Relaxed structures from a DFT study of the gas-phase oxidative addition Rh(acac) + HI → RhH(acac)I; acac: acetylacetonate

They can include metastable forms and fragments. Learned potentials proposed many of the starting structures.

A free molecule (5 C, 8 H, 1 I, 2 O and 1 Rh atoms, singlet), relaxed in ωB97X-D3(BJ):
17
pbc="F F F"
Rh -1.203 1.919 0.963
C -0.825 -0.388 -2.642
H -1.888 -0.628 -2.796
H -0.211 -1.26 -2.902
H -0.578 0.449 -3.312
C -0.623 0.052 -1.215
O -1.325 1.044 -0.848
C 0.289 -0.636 -0.388
H 0.834 -1.472 -0.825
C 0.517 -0.363 0.963
C 1.469 -1.219 1.759
H 1.893 -2.032 1.157
H 2.28 -0.584 2.148
H 0.937 -1.638 2.625
O -0.015 0.573 1.666
H -0.066 2.82 0.617
I -1.483 3.362 3.03

The reactants' complex (5 C, 8 H, 1 I, 2 O and 1 Rh atoms, triplet), relaxed in ωB97X-D3(BJ):
17
pbc="F F F"
Rh -0.532 -0.075 2.53
C 1.254 2.657 -0.346
H 2.208 2.82 0.18
H 1.439 2.593 -1.426
H 0.614 3.528 -0.136
C 0.592 1.414 0.212
O 0.367 1.459 1.462
C 0.295 0.359 -0.675
H 0.574 0.525 -1.717
C -0.317 -0.885 -0.393
C -0.523 -1.854 -1.542
H -1.597 -2.081 -1.629
H -0.156 -1.465 -2.502
H -0.007 -2.798 -1.31
O -0.723 -1.298 0.732
I -1.661 -1.978 3.932
H -1.825 -2.921 2.629
